Relaxed structures from a DFT study of Zr on Ge's site at the I3 (T2) stacking fault on (0001) in Ge (P63/mmc)

They can include metastable forms, forms that only their symmetry keeps from distorting, and reference structures, such as a clean host or a free molecule. Many lattices were held, and may come from another functional. Learned potentials proposed many of the starting structures, and made any amorphous part.

A periodic cell with the fault and a point defect at one site (191 Ge and 1 Zr atoms), relaxed in r2SCAN:
192
Lattice="11.9986 -6.9274 0 0 13.8548 0 0 0 26.3789" pbc="T T T"
Ge 6.003 -3.465 0.021
Ge 10.002 -3.465 0.017
Ge 0.004 -0.001 0.022
Ge 4.003 -0.001 0.022
Ge 8.003 -0.002 0.021
Ge 2.003 3.462 0.022
Ge 6.003 3.462 0.017
Ge 10.002 3.463 0.021
Ge 0.004 6.926 0.022
Ge 4.002 6.926 0.021
Ge 8.002 6.926 0.021
Ge 2.003 10.39 0.018
Ge 6.004 -3.466 2.491
Ge 10.001 -3.463 2.486
Ge 0.004 -0.001 2.492
Ge 4.003 -0.001 2.493
Ge 8.004 -0.002 2.491
Ge 2.003 3.462 2.492
Ge 6.005 3.464 2.486
Ge 10.001 3.462 2.491
Ge 0.004 6.928 2.491
Ge 4.003 6.928 2.49
Ge 8.001 6.926 2.49
Ge 2.003 10.388 2.486
Ge 9.999 -5.772 3.315
Ge 8.002 -2.31 3.322
Ge 2.002 1.153 3.325
Ge 6.005 1.155 3.315
Ge 10.002 1.153 3.322
Ge 0 4.618 3.315
Ge 4.006 4.618 3.315
Ge 8.002 4.617 3.321
Ge 2.003 8.08 3.322
Ge 6.002 8.08 3.322
Ge 0.003 11.541 3.316
Ge 4.002 11.541 3.315
Ge 8.002 -2.311 5.793
Ge 11.994 -2.305 5.783
Ge 2.002 1.153 5.796
Ge 6.01 1.156 5.783
Ge 10.001 1.153 5.794
Ge 4.009 4.623 5.783
Ge 8.001 4.616 5.793
Ge 2.002 8.081 5.793
Ge 6.002 8.08 5.794
Ge 9.993 8.083 5.783
Ge 0.001 11.536 5.783
Ge 4.003 11.535 5.783
Ge 6.004 -3.465 6.623
Ge 10.002 -3.465 6.623
Ge 4.017 -0.009 6.597
Ge 8.004 -0.002 6.624
Ge 2.003 3.479 6.597
Ge 6.002 3.463 6.623
Ge 10.001 3.462 6.624
Ge 0.004 6.928 6.623
Ge 4.003 6.928 6.623
Ge 8.002 6.925 6.623
Ge 11.989 6.919 6.597
Ge 2.003 10.39 6.624
Ge 6.001 -3.464 9.097
Ge 9.999 -3.464 9.099
Ge 4.015 -0.009 9.063
Ge 8.001 0 9.098
Ge 2.003 3.476 9.063
Ge 6.004 3.464 9.098
Ge 10.003 3.463 9.098
Ge 0.003 6.924 9.098
Ge 4.003 6.925 9.098
Ge 8.004 6.927 9.098
Ge 11.991 6.92 9.063
Ge 2.003 10.387 9.099
Ge 2.004 1.152 9.826
Ge 10.003 -5.774 9.924
Ge 7.999 -2.309 9.927
Ge 6 1.155 9.924
Ge 10.001 1.153 9.922
Ge 0.001 4.615 9.924
Ge 4.002 4.615 9.924
Ge 8.003 4.618 9.927
Ge 2.001 8.077 9.928
Ge 6.002 8.081 9.921
Ge 0.004 11.544 9.924
Ge 4 11.543 9.924
Ge 7.997 -2.308 12.382
Ge 11.969 -2.266 12.382
Ge 6.056 1.157 12.381
Ge 10 1.153 12.372
Ge 8.004 4.619 12.381
Ge 11.978 4.569 12.382
Ge 4.032 4.66 12.382
Ge 2.001 8.075 12.382
Ge 6.001 8.081 12.372
Ge 9.948 8.084 12.382
Ge 4.025 11.494 12.382
Zr 2.001 1.155 12.46
Ge 5.998 -1.155 13.214
Ge 9.976 -1.129 13.212
Ge 8.035 2.317 13.212
Ge 11.99 2.274 13.212
Ge 2.001 5.768 13.215
Ge 6.025 5.797 13.212
Ge 10.002 5.772 13.215
Ge 4.012 9.199 13.212
Ge 7.966 9.243 13.211
Ge 11.844 -4.529 13.276
Ge 4.159 2.397 13.274
Ge 2.003 12.52 13.274
Ge 11.961 -4.597 15.726
Ge 6.001 -1.156 15.693
Ge 9.997 -1.153 15.689
Ge 4.041 2.33 15.726
Ge 8.006 2.309 15.689
Ge 2.002 5.771 15.693
Ge 6.005 5.776 15.689
Ge 10.001 5.771 15.693
Ge 0 9.229 15.689
Ge 4.003 9.23 15.689
Ge 7.996 9.236 15.688
Ge 2.002 12.652 15.725
Ge 8.002 -2.311 16.518
Ge 6.02 1.146 16.537
Ge 2.002 1.153 16.48
Ge 10.001 1.153 16.521
Ge 0 4.635 16.537
Ge 4.006 4.636 16.537
Ge 8.002 4.617 16.519
Ge 11.987 4.604 16.537
Ge 2.003 8.081 16.518
Ge 6.002 8.081 16.521
Ge 9.984 8.074 16.538
Ge 4.017 11.533 16.537
Ge 2.001 1.153 18.946
Ge 8.002 -2.312 18.971
Ge 6.008 1.148 18.984
Ge 10 1.152 18.973
Ge 0 4.625 18.984
Ge 4.001 4.625 18.984
Ge 7.999 4.615 18.972
Ge 11.993 4.611 18.984
Ge 2.001 8.081 18.972
Ge 6.001 8.08 18.973
Ge 9.992 8.076 18.984
Ge 4.008 11.539 18.984
Ge 6.008 -3.468 19.805
Ge 10.001 -3.466 19.799
Ge 0.005 0 19.793
Ge 3.998 0 19.793
Ge 8.007 -0.006 19.805
Ge 2.002 3.459 19.793
Ge 6.001 3.462 19.8
Ge 9.995 3.459 19.805
Ge 0.003 6.933 19.806
Ge 4.002 6.933 19.805
Ge 7.995 6.921 19.806
Ge 2.002 10.389 19.799
Ge 6.005 -3.466 22.276
Ge 10.002 -3.465 22.272
Ge 0.004 0 22.267
Ge 4.001 0 22.267
Ge 8.005 -0.003 22.276
Ge 2.003 3.461 22.267
Ge 6.002 3.463 22.272
Ge 9.999 3.461 22.276
Ge 0.003 6.929 22.276
Ge 4.002 6.929 22.276
Ge 7.999 6.924 22.276
Ge 2.003 10.39 22.272
Ge 4.002 -2.31 23.099
Ge 8.002 -2.311 23.104
Ge 2.002 1.153 23.101
Ge 6.001 1.152 23.099
Ge 10.001 1.153 23.106
Ge 0.003 4.617 23.099
Ge 4 4.617 23.099
Ge 8 4.616 23.104
Ge 2.002 8.082 23.104
Ge 6.001 8.081 23.106
Ge 10.001 8.079 23.099
Ge 0.001 11.545 23.099
Ge 10.002 -5.776 25.57
Ge 4.002 -2.31 25.57
Ge 8.002 -2.311 25.571
Ge 2.003 1.153 25.571
Ge 6.002 1.152 25.57
Ge 10.001 1.153 25.574
Ge 0.004 4.617 25.57
Ge 4.001 4.617 25.57
Ge 8.001 4.617 25.571
Ge 2.002 8.08 25.571
Ge 6.002 8.08 25.573
Ge 0.001 11.545 25.569

A periodic cell with the fault and a point defect at one site (191 Ge and 1 Zr atoms), relaxed in r2SCAN:
192
Lattice="11.9986 -6.9274 0 0 13.8548 0 0 0 26.3789" pbc="T T T"
Ge 6.002 -3.462 0.018
Ge 9.999 -3.461 0.015
Ge 0.003 0.004 0.027
Ge 3.999 0.003 0.027
Ge 8.002 0.002 0.017
Ge 2.001 3.464 0.026
Ge 6.002 3.467 0.015
Ge 9.999 3.465 0.017
Ge 0.001 6.932 0.018
Ge 4.001 6.932 0.018
Ge 7.999 6.929 0.017
Ge 2.001 10.392 0.015
Ge 6.005 -3.464 2.486
Ge 9.996 -3.458 2.482
Ge 0.004 0.004 2.5
Ge 3.998 0.005 2.499
Ge 8.004 0.001 2.486
Ge 2.001 3.463 2.499
Ge 6.006 3.47 2.482
Ge 9.997 3.464 2.486
Ge 0.001 6.935 2.486
Ge 4.001 6.934 2.486
Ge 7.997 6.929 2.486
Ge 2.002 10.388 2.483
Ge 9.992 -5.767 3.309
Ge 7.998 -2.306 3.322
Ge 11.993 -2.302 3.308
Ge 2 1.157 3.35
Ge 6.007 1.161 3.308
Ge 9.999 1.157 3.321
Ge 4.007 4.624 3.308
Ge 8.002 4.622 3.321
Ge 2 8.082 3.322
Ge 5.999 8.084 3.321
Ge 0 11.54 3.309
Ge 4.001 11.54 3.309
Ge 9.981 -5.763 5.775
Ge 7.999 -2.307 5.794
Ge 11.984 -2.295 5.774
Ge 2 1.156 5.835
Ge 6.017 1.164 5.774
Ge 9.999 1.157 5.792
Ge 4.015 4.632 5.774
Ge 7.999 4.62 5.794
Ge 11.996 4.601 5.775
Ge 2 8.084 5.794
Ge 5.999 8.084 5.792
Ge 4.002 11.529 5.775
Ge 6.004 -3.465 6.627
Ge 10 -3.461 6.624
Ge 4.041 -0.02 6.593
Ge 8.006 0.002 6.627
Ge 2.001 3.513 6.593
Ge 6 3.466 6.623
Ge 9.996 3.462 6.627
Ge -0.001 6.935 6.626
Ge 4.003 6.935 6.627
Ge 7.995 6.929 6.627
Ge 11.96 6.907 6.592
Ge 2.001 10.394 6.624
Ge 4.154 -0.087 9.04
Ge 2 3.645 9.04
Ge 11.843 6.84 9.04
Ge 10.002 -3.462 9.099
Ge 8.034 -0.006 9.101
Ge 11.987 0.037 9.101
Ge 9.975 3.441 9.101
Ge 5.998 3.465 9.099
Ge 7.965 6.922 9.101
Ge 4.01 6.964 9.102
Ge 2.001 10.397 9.1
Ge 6.024 10.367 9.101
Ge 8.004 -2.309 9.93
Ge 11.975 -2.257 9.931
Zr 1.999 1.157 9.857
Ge 6.053 1.153 9.931
Ge 9.999 1.157 9.94
Ge 7.996 4.619 9.931
Ge 11.968 4.577 9.932
Ge 4.023 4.669 9.931
Ge 2 8.089 9.93
Ge 5.999 8.085 9.94
Ge 9.945 8.08 9.932
Ge 4.031 11.503 9.932
Ge 10 -5.772 12.39
Ge 4.001 -2.305 12.389
Ge 8.002 -2.308 12.385
Ge 5.998 1.156 12.389
Ge 9.999 1.157 12.391
Ge 0.003 4.621 12.389
Ge 3.998 4.62 12.389
Ge 7.997 4.619 12.385
Ge 2 8.088 12.385
Ge 6 8.084 12.391
Ge 0 11.55 12.39
Ge 2 1.156 12.492
Ge 8 -4.617 13.215
Ge 6.002 -1.154 13.215
Ge 10 -1.154 13.215
Ge 7.997 2.31 13.215
Ge 2 5.778 13.214
Ge 5.997 5.774 13.215
Ge 9.996 5.773 13.215
Ge -0.001 9.24 13.215
Ge 3.999 9.24 13.215
Ge 11.986 -4.609 13.252
Ge 4.011 2.318 13.252
Ge 2 12.687 13.252
Ge 7.998 -4.615 15.692
Ge 11.985 -4.608 15.72
Ge 6 -1.152 15.693
Ge 9.998 -1.151 15.692
Ge 4.013 2.32 15.72
Ge 8.001 2.312 15.692
Ge 2 5.776 15.693
Ge 6.001 5.776 15.692
Ge 9.999 5.775 15.694
Ge 0 9.238 15.692
Ge 4 9.237 15.692
Ge 2 12.686 15.721
Ge 4.008 -2.312 16.529
Ge 8 -2.306 16.519
Ge 2 1.157 16.516
Ge 6.008 1.154 16.529
Ge 10 1.157 16.519
Ge 0 4.63 16.529
Ge 4.002 4.63 16.529
Ge 8 4.621 16.519
Ge 11.993 4.615 16.53
Ge 2.001 8.085 16.519
Ge 6 8.085 16.519
Ge 9.991 8.082 16.529
Ge 4.003 -2.309 18.978
Ge 7.999 -2.308 18.971
Ge 1.999 1.156 18.967
Ge 6.002 1.154 18.978
Ge 9.998 1.156 18.971
Ge 0 4.624 18.978
Ge 3.998 4.624 18.978
Ge 7.997 4.619 18.971
Ge 11.994 4.618 18.978
Ge 1.999 8.085 18.971
Ge 5.999 8.084 18.971
Ge 9.995 8.081 18.978
Ge 6.002 -3.463 19.801
Ge 10 -3.462 19.798
Ge 0.001 0.002 19.798
Ge 3.999 0.003 19.798
Ge 8.002 0 19.8
Ge 2 3.465 19.798
Ge 5.999 3.465 19.798
Ge 9.996 3.464 19.8
Ge 0 6.932 19.801
Ge 3.999 6.933 19.8
Ge 7.997 6.928 19.8
Ge 2 10.394 19.798
Ge 6.001 -3.462 22.272
Ge 10.001 -3.462 22.271
Ge 0.002 0.003 22.27
Ge 4 0.003 22.27
Ge 8.001 0.002 22.271
Ge 2.001 3.465 22.27
Ge 6 3.465 22.271
Ge 9.999 3.466 22.271
Ge 0.001 6.93 22.272
Ge 4 6.931 22.271
Ge 7.999 6.929 22.271
Ge 2.001 10.394 22.271
Ge 9.999 -5.772 23.1
Ge 4 -2.306 23.1
Ge 8 -2.308 23.099
Ge 2 1.156 23.101
Ge 5.999 1.155 23.1
Ge 9.999 1.156 23.1
Ge 0.001 4.62 23.101
Ge 3.999 4.62 23.1
Ge 7.999 4.619 23.099
Ge 2 8.085 23.099
Ge 5.999 8.083 23.1
Ge 0 11.548 23.1
Ge 10 -5.773 25.571
Ge 4 -2.306 25.571
Ge 7.999 -2.307 25.566
Ge 2 1.156 25.572
Ge 5.999 1.155 25.571
Ge 9.999 1.157 25.567
Ge 0.002 4.62 25.571
Ge 3.998 4.62 25.571
Ge 8 4.62 25.566
Ge 2 8.084 25.566
Ge 6 8.084 25.567
Ge 0 11.549 25.571

A periodic cell with the fault and a point defect at one site (191 Ge and 1 Zr atoms), relaxed in r2SCAN:
192
Lattice="11.9986 -6.9274 0 0 13.8548 0 0 0 26.3789" pbc="T T T"
Ge 5.997 -3.461 0.023
Ge 9.996 -3.461 0.026
Ge 0.006 0.006 0.043
Ge 3.992 0.006 0.043
Ge 7.997 0.002 0.023
Ge 1.999 3.458 0.043
Ge 6 3.467 0.026
Ge 10 3.466 0.023
Ge -0.001 6.927 0.023
Ge 3.999 6.927 0.023
Ge 8 6.93 0.023
Ge 1.999 10.39 0.026
Ge 5.999 -3.462 2.496
Ge 9.999 -3.463 2.499
Ge -0.001 0.002 2.525
Ge 3.998 0.002 2.525
Ge 7.998 0.001 2.496
Ge 1.999 3.465 2.525
Ge 5.997 3.464 2.499
Ge 9.997 3.466 2.496
Ge 0 6.93 2.496
Ge 3.998 6.929 2.496
Ge 7.998 6.928 2.496
Ge 1.999 10.394 2.499
Ge 9.994 -5.77 3.34
Ge 7.998 -2.309 3.327
Ge 11.994 -2.306 3.339
Ge 6.001 1.157 3.34
Ge 9.997 1.156 3.323
Ge 4 4.621 3.34
Ge 7.996 4.618 3.327
Ge 11.996 4.616 3.34
Ge 1.998 8.084 3.328
Ge 5.997 8.083 3.323
Ge 3.998 11.543 3.34
Ge 1.998 1.155 3.38
Ge 9.993 -5.759 5.813
Ge 7.99 -2.304 5.797
Ge 11.983 -2.311 5.812
Ge 6.001 1.168 5.813
Ge 9.997 1.156 5.791
Ge 4.01 4.616 5.813
Ge 8.003 4.622 5.797
Ge 1.998 8.075 5.797
Ge 5.998 8.083 5.791
Ge 0.007 11.537 5.813
Ge 3.988 11.537 5.813
Ge 1.998 1.156 5.895
Ge 9.985 -3.455 6.645
Ge 8.004 0.003 6.634
Ge 11.994 0.006 6.633
Ge 6.01 3.472 6.646
Ge 9.996 3.461 6.634
Ge 4.002 6.933 6.634
Ge 7.993 6.929 6.633
Ge 1.998 10.378 6.646
Ge 6 10.387 6.633
Ge 4.066 -0.038 6.721
Ge 1.998 3.543 6.721
Ge 11.931 6.891 6.721
Zr 1.996 1.155 8.853
Ge 9.999 -3.462 9.115
Ge 8.051 -0.018 9.101
Ge 11.984 0.058 9.1
Ge 9.954 3.428 9.101
Ge 5.997 3.465 9.116
Ge 7.943 6.91 9.101
Ge 4.008 6.984 9.101
Ge 1.998 10.394 9.115
Ge 6.04 10.353 9.1
Ge 4.207 -0.121 9.226
Ge 1.997 3.707 9.225
Ge 11.784 6.806 9.226
Ge 8.002 -2.312 9.943
Ge 9.996 1.156 9.949
Ge 7.992 4.617 9.945
Ge 1.997 8.089 9.943
Ge 5.997 8.082 9.948
Ge 11.931 -2.212 9.968
Ge 6.112 1.166 9.967
Ge 11.947 4.515 9.968
Ge 4.063 4.713 9.967
Ge 9.881 8.093 9.968
Ge 4.048 11.441 9.968
Ge 1.999 1.156 11.853
Ge 9.998 -5.758 12.41
Ge 7.995 -2.307 12.395
Ge 11.985 -2.315 12.409
Ge 5.997 1.17 12.409
Ge 9.997 1.156 12.4
Ge 4.01 4.611 12.409
Ge 7.999 4.621 12.396
Ge 1.998 8.081 12.395
Ge 5.998 8.084 12.4
Ge 0.01 11.54 12.41
Ge 3.985 11.54 12.41
Ge 1.997 -1.041 13.091
Ge 0.096 2.253 13.09
Ge 3.899 2.253 13.091
Ge 7.993 -4.612 13.228
Ge 5.994 -1.152 13.208
Ge 9.99 -1.153 13.228
Ge 8 2.315 13.228
Ge 1.997 5.77 13.208
Ge 6.002 5.774 13.228
Ge 9.999 5.775 13.208
Ge 0 9.232 13.228
Ge 3.994 9.231 13.228
Ge 1.998 -1.124 15.601
Ge 0.024 2.295 15.6
Ge 3.972 2.295 15.601
Ge 7.998 -4.617 15.7
Ge 5.999 -1.155 15.684
Ge 9.997 -1.155 15.7
Ge 7.997 2.311 15.7
Ge 11.997 2.31 15.7
Ge 1.998 5.776 15.684
Ge 5.998 5.773 15.7
Ge 9.995 5.773 15.684
Ge 3.996 9.238 15.7
Ge 10.02 -5.764 16.485
Ge 3.981 -2.293 16.485
Ge 7.996 -2.307 16.521
Ge 1.999 1.156 16.496
Ge 5.977 1.163 16.485
Ge 9.997 1.156 16.525
Ge 0.003 4.596 16.485
Ge 3.994 4.597 16.485
Ge 8 4.621 16.521
Ge 1.998 8.081 16.521
Ge 5.998 8.084 16.525
Ge 0.016 11.562 16.485
Ge 10.008 -5.768 18.946
Ge 3.988 -2.302 18.947
Ge 5.986 1.16 18.946
Ge -0.001 4.607 18.946
Ge 3.996 4.606 18.946
Ge 0.008 11.553 18.946
Ge 7.995 -2.308 18.972
Ge 1.997 1.155 18.952
Ge 9.996 1.155 18.974
Ge 7.998 4.62 18.972
Ge 1.998 8.08 18.972
Ge 5.997 8.082 18.973
Ge 5.988 -3.458 19.787
Ge 10 -3.464 19.791
Ge 0.002 0.003 19.787
Ge 3.994 0.003 19.787
Ge 7.988 0.006 19.787
Ge 11.997 -0.01 19.786
Ge 1.998 3.46 19.786
Ge 5.995 3.463 19.791
Ge 10.007 3.47 19.786
Ge 3.998 6.917 19.786
Ge 8.008 6.934 19.787
Ge 1.999 10.395 19.791
Ge 5.993 -3.459 22.265
Ge 10.001 -3.464 22.268
Ge 0.001 0.002 22.264
Ge 3.997 0.003 22.264
Ge 7.993 0.005 22.264
Ge 1.999 3.463 22.264
Ge 5.997 3.464 22.268
Ge 10.004 3.468 22.264
Ge -0.001 6.923 22.265
Ge 3.999 6.922 22.264
Ge 8.004 6.932 22.265
Ge 1.999 10.395 22.268
Ge 10.002 -5.773 23.103
Ge 3.996 -2.304 23.104
Ge 7.997 -2.308 23.094
Ge 1.998 1.156 23.1
Ge 5.993 1.155 23.104
Ge 9.997 1.156 23.093
Ge 0.001 4.616 23.103
Ge 3.995 4.615 23.103
Ge 7.999 4.62 23.094
Ge 1.998 8.082 23.094
Ge 5.998 8.083 23.093
Ge 0 11.551 23.104
Ge 10.002 -5.772 25.579
Ge 3.995 -2.303 25.579
Ge 7.996 -2.307 25.568
Ge 1.998 1.156 25.576
Ge 5.992 1.155 25.579
Ge 9.997 1.156 25.568
Ge 0.001 4.615 25.579
Ge 3.995 4.615 25.579
Ge 7.999 4.62 25.568
Ge 1.998 8.081 25.568
Ge 5.998 8.083 25.568
Ge 0.001 11.552 25.579

A periodic cell with the fault and a point defect at one site (191 Ge and 1 Zr atoms), relaxed in r2SCAN:
192
Lattice="11.9986 -6.9274 0 0 13.8548 0 0 0 26.3789" pbc="T T T"
Ge 6.003 -3.465 0.022
Ge 10.003 -3.46 0.01
Ge 0.003 -0.001 0.021
Ge 4.007 -0.004 0.01
Ge 8.002 -0.001 0.019
Ge 2.002 3.468 0.011
Ge 6.003 3.463 0.022
Ge 9.997 3.461 0.011
Ge 0.003 6.926 0.022
Ge 4.003 6.927 0.019
Ge 7.998 6.923 0.01
Ge 2.008 10.388 0.01
Ge 6.001 -3.463 2.493
Ge 10 -3.453 2.476
Ge 0.003 -0.001 2.492
Ge 4.014 -0.005 2.477
Ge 8.002 -0.001 2.49
Ge 2.005 3.474 2.477
Ge 6.005 3.464 2.493
Ge 9.993 3.455 2.477
Ge 0.003 6.924 2.494
Ge 4.002 6.927 2.49
Ge 7.991 6.923 2.477
Ge 2.012 10.383 2.477
Ge 9.983 -5.764 3.284
Ge 3.999 -2.309 3.324
Ge 7.999 -2.309 3.321
Ge 2.02 1.164 3.284
Ge 6.004 1.154 3.321
Ge 10 1.15 3.321
Ge 0.002 4.614 3.324
Ge 4.004 4.619 3.321
Ge 8.004 4.619 3.324
Ge 2.002 8.078 3.321
Ge 5.999 8.081 3.321
Ge 0.002 11.523 3.284
Ge 9.977 -5.76 5.746
Ge 2.025 1.166 5.746
Ge 0.002 11.517 5.746
Ge 4 -2.309 5.799
Ge 7.999 -2.309 5.794
Ge 6.003 1.154 5.793
Ge 10 1.152 5.794
Ge 0.002 4.615 5.799
Ge 4.002 4.618 5.793
Ge 8.003 4.618 5.799
Ge 2.002 8.079 5.793
Ge 5.999 8.081 5.794
Ge 0.002 -0.001 6.472
Ge 6.001 -3.464 6.626
Ge 9.996 -3.466 6.625
Ge 4.003 0.005 6.625
Ge 8.002 -0.001 6.627
Ge 2.007 3.461 6.625
Ge 6.003 3.463 6.625
Ge 10.006 3.46 6.625
Ge 0.002 6.926 6.626
Ge 4.002 6.926 6.627
Ge 8.001 6.932 6.625
Ge 1.998 10.387 6.625
Ge 5.997 -3.461 9.1
Ge 9.972 -3.43 9.103
Zr 0.003 0 9.074
Ge 4.045 0.006 9.103
Ge 8.002 0 9.098
Ge 9.985 3.423 9.103
Ge 2.03 3.497 9.103
Ge 6.005 3.465 9.1
Ge 0.003 6.921 9.1
Ge 4.002 6.926 9.097
Ge 7.958 6.933 9.103
Ge 2.017 10.348 9.103
Ge 3.998 -2.309 9.93
Ge 7.978 -2.288 9.934
Ge 9.996 1.125 9.933
Ge 6.03 1.162 9.933
Ge 0.001 4.614 9.93
Ge 4.024 4.637 9.934
Ge 8.003 4.618 9.93
Ge 2.01 8.051 9.934
Ge 5.974 8.091 9.933
Ge 9.875 -5.702 9.995
Ge 2.129 1.227 9.995
Ge 0.002 11.401 9.995
Ge 9.968 -5.754 12.43
Ge 4.004 -2.311 12.385
Ge 7.999 -2.308 12.388
Ge 2.035 1.173 12.43
Ge 6.005 1.156 12.388
Ge 10.002 1.151 12.388
Ge 0.002 4.619 12.384
Ge 4.005 4.618 12.388
Ge 8 4.617 12.384
Ge 2.002 8.078 12.388
Ge 5.999 8.083 12.388
Ge 0.003 11.507 12.43
Ge 2.004 -1.157 13.214
Ge 6 -1.153 13.215
Ge 9.999 -1.158 13.215
Ge 0.002 2.311 13.214
Ge 8.004 2.307 13.215
Ge 2.004 5.769 13.215
Ge 6.002 5.774 13.215
Ge 9.998 5.77 13.214
Ge 3.999 9.234 13.215
Ge 7.976 -4.605 13.252
Ge 4.026 2.322 13.253
Ge 0.002 9.207 13.252
Ge 7.988 -4.612 15.718
Ge 2.003 -1.157 15.69
Ge 6 -1.154 15.693
Ge 10 -1.158 15.693
Ge 0.003 2.309 15.69
Ge 4.016 2.316 15.719
Ge 8.004 2.308 15.692
Ge 2.003 5.769 15.693
Ge 6.003 5.774 15.692
Ge 10 5.771 15.69
Ge 0.002 9.22 15.718
Ge 3.999 9.235 15.692
Ge 10 -5.772 16.516
Ge 4.002 -2.31 16.519
Ge 8 -2.302 16.528
Ge 9.996 1.147 16.528
Ge 2.006 1.155 16.516
Ge 6.011 1.151 16.528
Ge 0.003 4.617 16.519
Ge 4.005 4.626 16.528
Ge 8.003 4.618 16.519
Ge 2.009 8.075 16.528
Ge 5.995 8.079 16.528
Ge 0.003 11.542 16.517
Ge 10.001 -5.775 18.968
Ge 4.001 -2.311 18.97
Ge 8.001 -2.307 18.976
Ge 2.001 1.152 18.968
Ge 6.004 1.15 18.976
Ge 9.996 1.151 18.976
Ge 0.002 4.616 18.971
Ge 4.001 4.621 18.976
Ge 8 4.616 18.97
Ge 2.005 8.078 18.976
Ge 5.997 8.078 18.976
Ge 0.001 11.544 18.968
Ge 6.002 -3.465 19.795
Ge 10.001 -3.466 19.795
Ge 0.002 -0.001 19.796
Ge 4.001 -0.001 19.795
Ge 8.001 -0.002 19.807
Ge 2.002 3.461 19.795
Ge 6.001 3.462 19.795
Ge 10.002 3.462 19.795
Ge 0.002 6.926 19.795
Ge 4.002 6.926 19.807
Ge 8.002 6.926 19.795
Ge 2.001 10.39 19.795
Ge 6.002 -3.465 22.266
Ge 10.001 -3.465 22.268
Ge 0.003 -0.001 22.268
Ge 4.002 0 22.268
Ge 8.002 -0.001 22.275
Ge 2.003 3.462 22.268
Ge 6.002 3.463 22.266
Ge 10.002 3.462 22.268
Ge 0.003 6.927 22.266
Ge 4.002 6.926 22.275
Ge 8.002 6.927 22.268
Ge 2.002 10.39 22.268
Ge 10.001 -5.774 23.099
Ge 4.003 -2.311 23.093
Ge 8 -2.311 23.098
Ge 2.002 1.153 23.099
Ge 6.001 1.154 23.098
Ge 10.002 1.152 23.099
Ge 0.002 4.618 23.093
Ge 4.003 4.616 23.098
Ge 8 4.616 23.093
Ge 2 8.08 23.098
Ge 6.001 8.082 23.098
Ge 0.002 11.544 23.099
Ge 10.001 -5.774 25.569
Ge 4.005 -2.312 25.561
Ge 7.999 -2.31 25.567
Ge 2.002 1.153 25.569
Ge 6.003 1.155 25.567
Ge 10.002 1.151 25.567
Ge 0.002 4.62 25.561
Ge 4.004 4.617 25.567
Ge 7.998 4.615 25.561
Ge 2.001 8.078 25.567
Ge 6 8.082 25.567
Ge 0.002 11.544 25.569
